Relaxed structures from a DFT study of an adlayer of HCOO on Pt(111)

They can include metastable forms and reference structures, such as a clean host or a free molecule. Learned potentials proposed many of the starting structures, and made any amorphous part.

A slab (C11H11O22Pt76), relaxed in rev-vdW-DF2 with the first 38 atoms held:
120
Lattice="12.1874 0 0 -6.0937 10.5546 0 0 0 25" pbc="T T F"
Pt 0 0 6
Pt 4.811 0.555 6
Pt 9.622 1.111 6
Pt 2.245 1.667 6
Pt 7.056 2.222 6
Pt -0.321 2.777 6
Pt 4.49 3.333 6
Pt 9.301 3.889 6
Pt 1.924 4.444 6
Pt 6.735 5 6
Pt -0.641 5.555 6
Pt 4.169 6.111 6
Pt -3.207 6.666 6
Pt 1.604 7.222 6
Pt 6.414 7.777 6
Pt -0.962 8.333 6
Pt 3.849 8.888 6
Pt -3.528 9.444 6
Pt 1.283 9.999 6
Pt 3.207 0.37 8.283
Pt 8.018 0.926 8.283
Pt 0.641 1.481 8.283
Pt 5.452 2.037 8.283
Pt 10.263 2.592 8.283
Pt 2.886 3.148 8.283
Pt 7.697 3.703 8.283
Pt 0.321 4.259 8.283
Pt 5.132 4.814 8.283
Pt -2.245 5.37 8.283
Pt 2.566 5.925 8.283
Pt 7.377 6.481 8.283
Pt 0 7.036 8.283
Pt 4.811 7.592 8.283
Pt -2.566 8.147 8.283
Pt 2.245 8.703 8.283
Pt -5.132 9.258 8.283
Pt -0.321 9.814 8.283
Pt 4.49 10.369 8.283
Pt 6.381 0.728 10.546
Pt 11.247 1.315 10.528
Pt 8.655 2.386 10.545
Pt -1.305 4.069 10.522
Pt 3.547 4.644 10.532
Pt 8.343 5.193 10.522
Pt 0.972 5.731 10.539
Pt 5.792 6.261 10.532
Pt -1.59 6.844 10.543
Pt -4.19 7.96 10.527
Pt 0.654 8.543 10.533
Pt 1.61 0.167 10.605
Pt 3.829 1.834 10.592
Pt 1.303 2.96 10.561
Pt 6.085 3.473 10.58
Pt 3.208 7.413 10.575
Pt 5.444 9.072 10.572
Pt -1.923 9.617 10.594
Pt 2.897 10.182 10.568
Pt 9.647 1.107 12.805
Pt 7.02 2.17 12.834
Pt -0.301 2.809 12.793
Pt 4.463 3.32 12.842
Pt 9.274 3.872 12.799
Pt 1.965 4.451 12.808
Pt 6.736 4.947 12.815
Pt -0.647 5.531 12.802
Pt 4.194 6.132 12.823
Pt -3.216 6.641 12.796
Pt 1.585 7.215 12.805
Pt 6.383 7.77 12.811
Pt -0.965 8.315 12.819
Pt 1.262 10.011 12.833
Pt 6.065 10.548 12.838
Pt 4.748 0.498 12.932
Pt 2.225 1.594 12.916
Pt 3.786 8.858 12.913
Pt -3.562 9.388 12.861
O 11.972 0.179 14.887
O 4.73 0.914 14.926
O 9.916 1.187 14.869
O 2.053 1.93 14.909
O 7.225 1.955 14.905
O -0.341 3.06 14.867
O 4.279 3.531 14.895
O 9.08 3.96 14.89
O 2.228 4.558 14.872
O 6.95 4.789 14.908
O -0.63 5.315 14.9
O 4.474 6.231 14.917
O -3.208 6.797 14.9
O 1.346 7.231 14.867
O 6.299 7.593 14.904
O -0.743 8.13 14.901
O -3.535 9.054 14.926
O 1.292 10.237 14.924
O 3.821 9.081 14.976
C 10.939 0.684 15.423
C 3.24 4.021 15.423
C -0.46 4.179 15.43
C 8.014 4.356 15.439
C 5.425 6.865 15.45
C 0.306 7.668 15.431
C 7.389 0.833 15.458
C -3.389 7.914 15.454
H 2.005 0.166 15.995
C 4.709 0.227 16.049
C 1.864 1.255 16.027
H -1.56 9.702 15.97
H 2.959 7.61 16.142
C 3.35 8.638 16.119
H 10.952 0.716 16.524
H 3.221 3.998 16.527
H -0.409 4.156 16.534
H 8.009 4.322 16.544
H 0.32 7.651 16.536
H 7.518 0.844 16.554
H 5.485 6.797 16.553
H -3.407 7.906 16.561
O 1.565 1.876 17.04
O 4.901 0.8 17.115
O 3.404 9.341 17.125

A slab (C11H11O22Pt76), relaxed in rev-vdW-DF2 with the first 38 atoms held:
120
Lattice="12.1874 0 0 -6.0937 10.5546 0 0 0 25" pbc="T T F"
Pt 0 0 6
Pt 4.811 0.555 6
Pt 9.622 1.111 6
Pt 2.245 1.667 6
Pt 7.056 2.222 6
Pt -0.321 2.777 6
Pt 4.49 3.333 6
Pt 9.301 3.889 6
Pt 1.924 4.444 6
Pt 6.735 5 6
Pt -0.641 5.555 6
Pt 4.169 6.111 6
Pt -3.207 6.666 6
Pt 1.604 7.222 6
Pt 6.414 7.777 6
Pt -0.962 8.333 6
Pt 3.849 8.888 6
Pt -3.528 9.444 6
Pt 1.283 9.999 6
Pt 3.207 0.37 8.283
Pt 8.018 0.926 8.283
Pt 0.641 1.481 8.283
Pt 5.452 2.037 8.283
Pt 10.263 2.592 8.283
Pt 2.886 3.148 8.283
Pt 7.697 3.703 8.283
Pt 0.321 4.259 8.283
Pt 5.132 4.814 8.283
Pt -2.245 5.37 8.283
Pt 2.566 5.925 8.283
Pt 7.377 6.481 8.283
Pt 0 7.036 8.283
Pt 4.811 7.592 8.283
Pt -2.566 8.147 8.283
Pt 2.245 8.703 8.283
Pt -5.132 9.258 8.283
Pt -0.321 9.814 8.283
Pt 4.49 10.369 8.283
Pt 6.395 0.73 10.535
Pt 11.263 1.337 10.528
Pt 8.674 2.394 10.544
Pt -1.302 4.083 10.528
Pt 3.552 4.586 10.534
Pt 8.33 5.199 10.529
Pt 0.963 5.746 10.534
Pt -1.602 6.855 10.548
Pt 3.201 7.394 10.547
Pt -4.206 7.955 10.532
Pt 0.647 8.547 10.525
Pt 5.46 9.086 10.518
Pt 2.918 10.181 10.548
Pt 1.618 0.18 10.588
Pt 3.852 1.825 10.631
Pt 1.321 2.97 10.592
Pt 6.1 3.472 10.604
Pt 5.759 6.252 10.571
Pt -1.927 9.622 10.59
Pt 0.016 0.019 12.807
Pt 9.692 1.129 12.802
Pt 7.076 2.167 12.827
Pt -0.297 2.846 12.82
Pt 9.274 3.898 12.809
Pt 1.938 4.466 12.814
Pt 6.721 4.963 12.849
Pt -0.667 5.579 12.806
Pt 4.157 6.056 12.807
Pt -3.232 6.668 12.805
Pt 1.58 7.259 12.805
Pt 6.371 7.748 12.807
Pt -0.969 8.349 12.826
Pt 3.862 8.872 12.808
Pt -3.565 9.413 12.842
Pt 1.312 10.008 12.787
Pt 2.238 1.702 12.947
Pt 4.536 3.256 12.948
Pt 4.738 0.52 12.951
O 1.517 10.174 14.849
O 12.012 0.128 14.881
O 9.962 1.121 14.899
O 2.135 1.269 14.916
O 7.363 1.888 14.875
O -0.369 3.129 14.908
O 9.055 4.016 14.911
O 1.991 4.814 14.873
O 6.938 4.885 14.923
O -0.706 5.387 14.902
O 3.929 6.011 14.88
O -3.241 6.846 14.901
O 1.374 7.434 14.903
O 6.109 7.756 14.898
O -0.753 8.255 14.904
O 4.025 8.703 14.902
O -3.632 9.091 14.897
O 5.084 0.516 14.966
O 4.235 3.36 14.962
C 7.495 0.746 15.409
C 11.011 0.663 15.434
C -0.549 4.259 15.447
C 2.953 5.426 15.426
C 0.324 7.873 15.447
C -3.45 7.968 15.442
C 5.051 8.187 15.437
C 8.006 4.459 15.455
H 1.962 3.074 15.9
C 1.865 1.987 15.994
H 5.947 2.772 15.958
C 4.519 0.126 16.095
C 4.97 3.256 16.053
H -2.657 10.512 16.096
H 7.535 0.734 16.511
H 11.07 0.729 16.536
H 2.936 5.455 16.528
H -3.473 7.974 16.548
H 5.026 8.121 16.541
H -0.562 4.253 16.553
H 8.008 4.469 16.561
H 0.338 7.941 16.55
O 1.562 1.414 17.032
O 5.227 0.014 17.093
O 4.515 3.67 17.114

A slab (C11H11O22Pt76), relaxed in rev-vdW-DF2 with the first 38 atoms held:
120
Lattice="12.1874 0 0 -6.0937 10.5546 0 0 0 25" pbc="T T F"
Pt 0 0 6
Pt 4.811 0.555 6
Pt 9.622 1.111 6
Pt 2.245 1.667 6
Pt 7.056 2.222 6
Pt -0.321 2.777 6
Pt 4.49 3.333 6
Pt 9.301 3.889 6
Pt 1.924 4.444 6
Pt 6.735 5 6
Pt -0.641 5.555 6
Pt 4.169 6.111 6
Pt -3.207 6.666 6
Pt 1.604 7.222 6
Pt 6.414 7.777 6
Pt -0.962 8.333 6
Pt 3.849 8.888 6
Pt -3.528 9.444 6
Pt 1.283 9.999 6
Pt 3.207 0.37 8.283
Pt 8.018 0.926 8.283
Pt 0.641 1.481 8.283
Pt 5.452 2.037 8.283
Pt 10.263 2.592 8.283
Pt 2.886 3.148 8.283
Pt 7.697 3.703 8.283
Pt 0.321 4.259 8.283
Pt 5.132 4.814 8.283
Pt -2.245 5.37 8.283
Pt 2.566 5.925 8.283
Pt 7.377 6.481 8.283
Pt 0 7.036 8.283
Pt 4.811 7.592 8.283
Pt -2.566 8.147 8.283
Pt 2.245 8.703 8.283
Pt -5.132 9.258 8.283
Pt -0.321 9.814 8.283
Pt 4.49 10.369 8.283
Pt 1.603 0.198 10.517
Pt 6.429 0.7 10.526
Pt 11.212 1.313 10.521
Pt 8.629 2.388 10.521
Pt 6.091 3.53 10.55
Pt 3.497 4.635 10.545
Pt 8.362 5.166 10.523
Pt 5.778 6.302 10.541
Pt 0.62 8.496 10.543
Pt 5.469 9.095 10.525
Pt 3.864 1.874 10.556
Pt 1.301 2.973 10.594
Pt -1.262 4.068 10.573
Pt 0.947 5.758 10.624
Pt -1.61 6.85 10.609
Pt 3.211 7.39 10.564
Pt -4.165 7.97 10.561
Pt -1.919 9.632 10.573
Pt 2.909 10.162 10.557
Pt -0.003 0.035 12.796
Pt 4.829 0.539 12.804
Pt 9.601 1.105 12.808
Pt 2.263 1.662 12.828
Pt 7 2.208 12.801
Pt -0.322 2.791 12.84
Pt 4.459 3.372 12.836
Pt 9.286 3.84 12.79
Pt 6.74 4.995 12.803
Pt 4.147 6.107 12.824
Pt -3.24 6.637 12.828
Pt 6.4 7.798 12.811
Pt 3.877 8.891 12.819
Pt -3.538 9.445 12.812
Pt 1.293 9.976 12.8
Pt 1.886 4.424 12.937
Pt -0.637 5.571 12.932
Pt 1.59 7.235 12.864
Pt -1.038 8.285 12.925
O -0.083 0.274 14.921
O 5.026 0.679 14.879
O 2.45 1.334 14.909
O 9.474 1.292 14.901
O 6.818 2.076 14.9
O -0.239 2.552 14.928
O 4.505 3.64 14.933
O 9.167 3.552 14.864
O 1.78 4.818 14.93
O 6.936 5.084 14.901
O -1.089 5.266 14.868
O 4.305 5.915 14.906
O -3.482 6.513 14.884
O 1.702 7.554 14.917
O 6.247 7.941 14.906
O -0.822 8.534 14.939
O 4.139 8.817 14.91
O -3.561 9.615 14.888
O 1.503 9.835 14.863
C 2.553 0.192 15.444
C 5.931 1.355 15.438
C 9.266 2.431 15.422
C 7.841 5.782 15.44
C 5.193 8.38 15.448
C 1.591 8.706 15.431
C -0.171 1.409 15.463
C 4.479 4.793 15.458
H 2.051 2.983 15.839
C 1.922 4.059 16.003
C -0.657 5.677 16.048
H -2.418 7.818 16.046
H 0.258 6.286 16.072
C -1.521 8.45 16.057
H 2.663 0.178 16.545
H 5.94 1.304 16.541
H 9.193 2.447 16.525
H 7.891 5.755 16.544
H 1.593 8.731 16.535
H -0.179 1.416 16.572
H 4.573 4.816 16.558
H 5.198 8.387 16.554
O -1.293 5.339 17.038
O 1.951 4.583 17.11
O -1.113 9.04 17.052

A slab (C11H11O22Pt76), relaxed in rev-vdW-DF2 with the first 38 atoms held:
120
Lattice="12.1874 0 0 -6.0937 10.5546 0 0 0 25" pbc="T T F"
Pt 0 0 6
Pt 4.811 0.555 6
Pt 9.622 1.111 6
Pt 2.245 1.667 6
Pt 7.056 2.222 6
Pt -0.321 2.777 6
Pt 4.49 3.333 6
Pt 9.301 3.889 6
Pt 1.924 4.444 6
Pt 6.735 5 6
Pt -0.641 5.555 6
Pt 4.169 6.111 6
Pt -3.207 6.666 6
Pt 1.604 7.222 6
Pt 6.414 7.777 6
Pt -0.962 8.333 6
Pt 3.849 8.888 6
Pt -3.528 9.444 6
Pt 1.283 9.999 6
Pt 3.207 0.37 8.283
Pt 8.018 0.926 8.283
Pt 0.641 1.481 8.283
Pt 5.452 2.037 8.283
Pt 10.263 2.592 8.283
Pt 2.886 3.148 8.283
Pt 7.697 3.703 8.283
Pt 0.321 4.259 8.283
Pt 5.132 4.814 8.283
Pt -2.245 5.37 8.283
Pt 2.566 5.925 8.283
Pt 7.377 6.481 8.283
Pt 0 7.036 8.283
Pt 4.811 7.592 8.283
Pt -2.566 8.147 8.283
Pt 2.245 8.703 8.283
Pt -5.132 9.258 8.283
Pt -0.321 9.814 8.283
Pt 4.49 10.369 8.283
Pt 6.387 0.729 10.538
Pt 11.256 1.33 10.524
Pt 8.669 2.393 10.538
Pt -1.299 4.082 10.528
Pt 3.548 4.577 10.539
Pt 8.341 5.202 10.518
Pt 0.971 5.738 10.543
Pt -1.588 6.856 10.549
Pt 3.2 7.389 10.548
Pt -4.203 7.957 10.531
Pt 0.652 8.546 10.536
Pt 5.458 9.086 10.519
Pt 1.62 0.183 10.613
Pt 3.846 1.822 10.637
Pt 1.311 2.964 10.579
Pt 6.102 3.477 10.575
Pt 5.754 6.256 10.563
Pt -1.928 9.619 10.6
Pt 2.909 10.175 10.55
Pt 12.174 0.002 12.82
Pt 9.662 1.12 12.789
Pt 7.052 2.181 12.804
Pt -0.295 2.821 12.807
Pt 9.287 3.89 12.799
Pt 1.956 4.427 12.826
Pt 6.745 4.973 12.807
Pt -0.636 5.551 12.815
Pt 4.158 6.041 12.813
Pt -3.201 6.661 12.79
Pt 1.588 7.24 12.816
Pt 6.357 7.739 12.806
Pt -0.956 8.33 12.838
Pt 3.841 8.866 12.81
Pt 1.293 10.012 12.81
Pt 4.475 3.231 12.923
Pt -3.574 9.385 12.86
Pt 4.737 0.495 12.97
Pt 2.221 1.598 12.972
O 11.939 0.154 14.898
O 9.886 1.131 14.882
O 7.277 1.962 14.852
O -0.372 3.079 14.884
O 4.959 3.511 14.869
O 9.07 3.967 14.885
O 2.084 4.662 14.908
O 7.021 4.978 14.862
O -0.634 5.344 14.911
O 3.927 5.995 14.891
O -3.178 6.801 14.889
O 1.397 7.399 14.914
O 6.082 7.754 14.9
O -0.725 8.237 14.922
O 3.997 8.697 14.903
O -3.694 9.014 14.919
O 1.45 10.245 14.876
O 5.018 0.597 15.006
O 2.137 2 14.96
C 10.927 0.692 15.436
C 7.42 0.837 15.408
C -0.491 4.204 15.442
C 8.027 4.458 15.415
C 2.983 5.365 15.444
C 5.021 8.177 15.437
C 0.351 7.846 15.462
C -3.464 7.888 15.451
H 1.755 0.208 15.914
C 1.774 1.3 16.02
C 4.68 3.12 16.097
H -2.46 10.055 16.062
C -1.478 10.535 16.097
H 3.795 2.49 16.242
H 10.967 0.778 16.538
H 7.453 0.854 16.509
H -0.462 4.182 16.546
H 7.983 4.426 16.518
H 2.957 5.413 16.549
H 4.99 8.101 16.541
H -3.51 7.863 16.556
H 0.372 7.91 16.565
O 5.368 3.531 17.023
O 5.301 0.007 17.114
O 1.516 1.881 17.068

A slab (C12H12O24Pt76), relaxed in rev-vdW-DF2 with the first 38 atoms held:
124
Lattice="12.1874 0 0 -6.0937 10.5546 0 0 0 25" pbc="T T F"
Pt 0 0 6
Pt 4.811 0.555 6
Pt 9.622 1.111 6
Pt 2.245 1.667 6
Pt 7.056 2.222 6
Pt -0.321 2.777 6
Pt 4.49 3.333 6
Pt 9.301 3.889 6
Pt 1.924 4.444 6
Pt 6.735 5 6
Pt -0.641 5.555 6
Pt 4.169 6.111 6
Pt -3.207 6.666 6
Pt 1.604 7.222 6
Pt 6.414 7.777 6
Pt -0.962 8.333 6
Pt 3.849 8.888 6
Pt -3.528 9.444 6
Pt 1.283 9.999 6
Pt 3.207 0.37 8.283
Pt 8.018 0.926 8.283
Pt 0.641 1.481 8.283
Pt 5.452 2.037 8.283
Pt 10.263 2.592 8.283
Pt 2.886 3.148 8.283
Pt 7.697 3.703 8.283
Pt 0.321 4.259 8.283
Pt 5.132 4.814 8.283
Pt -2.245 5.37 8.283
Pt 2.566 5.925 8.283
Pt 7.377 6.481 8.283
Pt 0 7.036 8.283
Pt 4.811 7.592 8.283
Pt -2.566 8.147 8.283
Pt 2.245 8.703 8.283
Pt -5.132 9.258 8.283
Pt -0.321 9.814 8.283
Pt 4.49 10.369 8.283
Pt 1.64 0.134 10.527
Pt 11.249 1.28 10.506
Pt 8.64 2.43 10.548
Pt 1.285 2.938 10.536
Pt -1.269 4.089 10.523
Pt 3.54 4.637 10.531
Pt 8.31 5.185 10.502
Pt 1 5.73 10.521
Pt 5.743 6.3 10.539
Pt -1.57 6.86 10.548
Pt 2.892 10.226 10.524
Pt 6.401 0.755 10.632
Pt 3.843 1.823 10.578
Pt 6.067 3.513 10.611
Pt 3.199 7.43 10.583
Pt -4.142 7.941 10.575
Pt 0.648 8.541 10.581
Pt 5.467 9.058 10.577
Pt -1.901 9.623 10.621
Pt 9.293 3.92 12.745
Pt 9.65 1.179 12.77
Pt 2.25 1.578 12.796
Pt -0.306 2.787 12.777
Pt 4.463 3.318 12.845
Pt 1.956 4.399 12.777
Pt 6.683 5.019 12.821
Pt -0.57 5.584 12.783
Pt -3.164 6.629 12.785
Pt 1.608 7.241 12.843
Pt 6.41 7.77 12.841
Pt 3.848 8.934 12.825
Pt 1.334 10.058 12.847
Pt -6.071 10.525 12.79
Pt 4.142 6.182 12.89
Pt -0.907 8.401 12.913
Pt -3.483 9.334 12.915
Pt 4.878 0.559 12.983
Pt 7.014 2.284 12.951
O 0.119 0.083 14.846
O 9.861 1.351 14.838
O 1.906 1.515 14.849
O 9.388 4.1 14.804
O 2.047 4.162 14.842
O -3.034 6.343 14.843
O 7.47 2.277 14.905
O -0.546 2.773 14.859
O 4.155 3.288 14.89
O 6.687 5.272 14.89
O -0.292 5.519 14.857
O 4.019 5.936 14.936
O 1.46 6.977 14.919
O 6.456 7.544 14.92
O -1.149 8.091 14.892
O 3.728 9.179 14.882
O -3.663 9.489 14.947
O 1.623 10.041 14.889
O 4.42 0.587 14.97
C 1.048 0.762 15.388
C 10.696 2.115 15.39
C 3.087 3.723 15.414
C -2.85 5.216 15.382
C 0.634 6.159 15.43
C 6.585 6.402 15.448
C 2.694 9.66 15.433
H 0.067 9.412 15.936
C 7.019 2.903 15.986
H 5.981 3.257 15.964
C -0.603 8.549 16.006
C 3.906 6.593 16.073
H 4.207 7.649 16.08
H -3.249 7.818 16.099
C -3.597 8.854 16.098
C 4.74 0.787 16.226
H 1.065 0.725 16.491
H 10.603 2.198 16.489
H 3.052 3.699 16.515
H -2.755 5.2 16.482
H 0.714 6.029 16.523
H 2.72 9.742 16.535
H 6.616 6.388 16.555
H 3.786 0.824 16.808
O 5.813 0.861 16.79
O 7.779 3.055 16.931
O 3.547 5.997 17.084
O -0.875 7.976 17.054
O -3.891 9.464 17.124

A slab (C12H12O24Pt76), relaxed in rev-vdW-DF2 with the first 38 atoms held:
124
Lattice="12.1874 0 0 -6.0937 10.5546 0 0 0 25" pbc="T T F"
Pt 0 0 6
Pt 4.811 0.555 6
Pt 9.622 1.111 6
Pt 2.245 1.667 6
Pt 7.056 2.222 6
Pt -0.321 2.777 6
Pt 4.49 3.333 6
Pt 9.301 3.889 6
Pt 1.924 4.444 6
Pt 6.735 5 6
Pt -0.641 5.555 6
Pt 4.169 6.111 6
Pt -3.207 6.666 6
Pt 1.604 7.222 6
Pt 6.414 7.777 6
Pt -0.962 8.333 6
Pt 3.849 8.888 6
Pt -3.528 9.444 6
Pt 1.283 9.999 6
Pt 3.207 0.37 8.283
Pt 8.018 0.926 8.283
Pt 0.641 1.481 8.283
Pt 5.452 2.037 8.283
Pt 10.263 2.592 8.283
Pt 2.886 3.148 8.283
Pt 7.697 3.703 8.283
Pt 0.321 4.259 8.283
Pt 5.132 4.814 8.283
Pt -2.245 5.37 8.283
Pt 2.566 5.925 8.283
Pt 7.377 6.481 8.283
Pt 0 7.036 8.283
Pt 4.811 7.592 8.283
Pt -2.566 8.147 8.283
Pt 2.245 8.703 8.283
Pt -5.132 9.258 8.283
Pt -0.321 9.814 8.283
Pt 4.49 10.369 8.283
Pt 1.622 0.134 10.514
Pt 11.24 1.281 10.515
Pt 1.278 2.948 10.536
Pt -1.279 4.088 10.535
Pt 3.543 4.65 10.544
Pt 8.293 5.181 10.52
Pt 0.994 5.725 10.527
Pt -1.59 6.849 10.528
Pt -1.896 9.639 10.522
Pt 2.895 10.224 10.532
Pt 6.424 0.757 10.585
Pt 3.844 1.848 10.552
Pt 8.639 2.444 10.581
Pt 6.069 3.518 10.631
Pt 5.753 6.298 10.631
Pt 3.206 7.416 10.598
Pt -4.183 7.927 10.551
Pt 0.647 8.521 10.555
Pt 5.442 9.055 10.597
Pt 9.633 1.181 12.802
Pt 2.212 1.61 12.769
Pt -0.322 2.795 12.791
Pt 4.446 3.322 12.841
Pt 9.294 3.945 12.798
Pt 1.939 4.428 12.798
Pt -0.591 5.577 12.795
Pt -3.224 6.649 12.76
Pt 1.602 7.232 12.834
Pt -0.951 8.359 12.812
Pt -3.514 9.395 12.768
Pt 1.291 10.043 12.81
Pt 6.094 10.533 12.807
Pt 4.858 0.559 12.853
Pt 6.637 4.976 12.935
Pt 6.361 7.775 12.939
Pt 3.818 8.945 12.855
Pt 7.067 2.279 12.966
Pt 4.143 6.188 12.962
O 4.441 0.719 14.807
O 2.005 1.419 14.846
O -3.018 6.484 14.81
O -3.328 9.217 14.825
O 0.225 0.015 14.882
O 9.861 1.371 14.88
O -0.494 2.73 14.884
O 4.073 3.225 14.863
O 2 4.174 14.863
O 9.454 4.234 14.855
O 6.933 5.054 14.932
O -0.368 5.653 14.893
O 1.407 7.079 14.916
O 6.776 7.662 14.907
O -1.196 8.411 14.903
O 3.588 9.213 14.913
O 1.424 9.899 14.871
O 6.906 1.943 14.968
O 4.168 5.895 14.986
C 1.179 0.664 15.415
C 10.759 2.077 15.425
C 3.009 3.633 15.41
C -2.898 5.375 15.389
C -2.314 8.744 15.406
C 2.501 9.594 15.444
C 0.525 6.344 15.452
C 4.956 0.558 16.016
C 7.683 2.173 16.019
H 8.335 3.051 15.959
H 5.456 4.072 16.023
C 6.331 8.237 16.012
H 5.319 8.662 15.982
H 5.945 0.093 16.1
C 6.364 4.681 16.07
C 3.74 6.47 16.094
H 3.628 7.556 16.086
H 1.282 0.563 16.511
H 10.719 2.113 16.531
H 2.961 3.501 16.502
H -2.919 5.401 16.492
H -2.413 8.651 16.502
H 2.492 9.672 16.546
H 0.552 6.305 16.556
O 4.271 0.89 16.975
O 7.618 1.456 17.006
O 7.045 8.254 17.003
O 6.925 5.004 17.108
O 3.536 5.79 17.09

A slab (C12H12O24Pt76), relaxed in rev-vdW-DF2 with the first 38 atoms held:
124
Lattice="12.1874 0 0 -6.0937 10.5546 0 0 0 25" pbc="T T F"
Pt 0 0 6
Pt 4.811 0.555 6
Pt 9.622 1.111 6
Pt 2.245 1.667 6
Pt 7.056 2.222 6
Pt -0.321 2.777 6
Pt 4.49 3.333 6
Pt 9.301 3.889 6
Pt 1.924 4.444 6
Pt 6.735 5 6
Pt -0.641 5.555 6
Pt 4.169 6.111 6
Pt -3.207 6.666 6
Pt 1.604 7.222 6
Pt 6.414 7.777 6
Pt -0.962 8.333 6
Pt 3.849 8.888 6
Pt -3.528 9.444 6
Pt 1.283 9.999 6
Pt 3.207 0.37 8.283
Pt 8.018 0.926 8.283
Pt 0.641 1.481 8.283
Pt 5.452 2.037 8.283
Pt 10.263 2.592 8.283
Pt 2.886 3.148 8.283
Pt 7.697 3.703 8.283
Pt 0.321 4.259 8.283
Pt 5.132 4.814 8.283
Pt -2.245 5.37 8.283
Pt 2.566 5.925 8.283
Pt 7.377 6.481 8.283
Pt 0 7.036 8.283
Pt 4.811 7.592 8.283
Pt -2.566 8.147 8.283
Pt 2.245 8.703 8.283
Pt -5.132 9.258 8.283
Pt -0.321 9.814 8.283
Pt 4.49 10.369 8.283
Pt 1.634 0.135 10.522
Pt 11.258 1.283 10.513
Pt 1.289 2.942 10.541
Pt -1.276 4.087 10.541
Pt 3.545 4.651 10.536
Pt 8.285 5.181 10.534
Pt 0.996 5.725 10.525
Pt -1.601 6.843 10.523
Pt 0.651 8.526 10.543
Pt -1.891 9.643 10.515
Pt 2.907 10.227 10.527
Pt 6.422 0.765 10.576
Pt 3.848 1.845 10.569
Pt 8.656 2.442 10.553
Pt 6.064 3.524 10.613
Pt 5.755 6.309 10.649
Pt 3.211 7.427 10.592
Pt -4.188 7.924 10.576
Pt 5.452 9.059 10.611
Pt 9.671 1.189 12.778
Pt 2.261 1.609 12.802
Pt -0.3 2.804 12.796
Pt 4.471 3.348 12.843
Pt 9.269 3.932 12.797
Pt 1.948 4.422 12.788
Pt -0.596 5.568 12.787
Pt -3.223 6.644 12.796
Pt 1.624 7.235 12.823
Pt -0.93 8.334 12.772
Pt -3.469 9.417 12.762
Pt 1.319 10.034 12.784
Pt -6.057 10.545 12.814
Pt 4.883 0.537 12.896
Pt 7.015 2.273 12.881
Pt 6.701 5.07 12.949
Pt 4.17 6.213 12.928
Pt 3.857 8.964 12.869
Pt 6.444 7.829 13.024
O 7.533 2.107 14.806
O 1.988 4.165 14.847
O -1.17 8.311 14.826
O -3.263 9.2 14.787
O 1.42 9.988 14.825
O 0.216 0.063 14.88
O 4.67 0.75 14.937
O 2.063 1.393 14.886
O 9.919 1.351 14.851
O -0.501 2.789 14.879
O 4.096 3.279 14.888
O 9.337 4.162 14.872
O -0.37 5.651 14.879
O 3.98 5.9 14.922
O -3.075 6.42 14.85
O 1.392 7.099 14.9
O 3.575 9.26 14.923
O 6.41 4.751 14.96
O 6.136 7.799 15.079
C 1.165 0.695 15.429
C 10.75 2.113 15.408
C 3.028 3.702 15.41
C -2.874 5.303 15.412
C 0.511 6.365 15.435
C -2.267 8.66 15.351
C 2.484 9.677 15.422
C 6.981 2.336 15.979
H 5.915 2.6 15.972
C 3.76 6.584 16.017
H 3.811 7.672 15.952
C 4.895 0.475 16.198
C 6.473 5.095 16.22
C 6.472 8.188 16.288
H -2.369 8.519 16.437
H 1.199 0.627 16.53
H 10.662 2.182 16.508
H 2.979 3.654 16.51
H -2.7 5.327 16.497
H 0.525 6.348 16.54
H 2.446 9.773 16.522
H 4.278 1.185 16.807
H 5.609 4.647 16.763
O 7.293 5.751 16.84
O -4.785 8.807 16.768
O -0.515 10.194 16.758
O 7.666 2.242 16.988
H 5.669 7.835 16.98
O 3.55 5.976 17.068
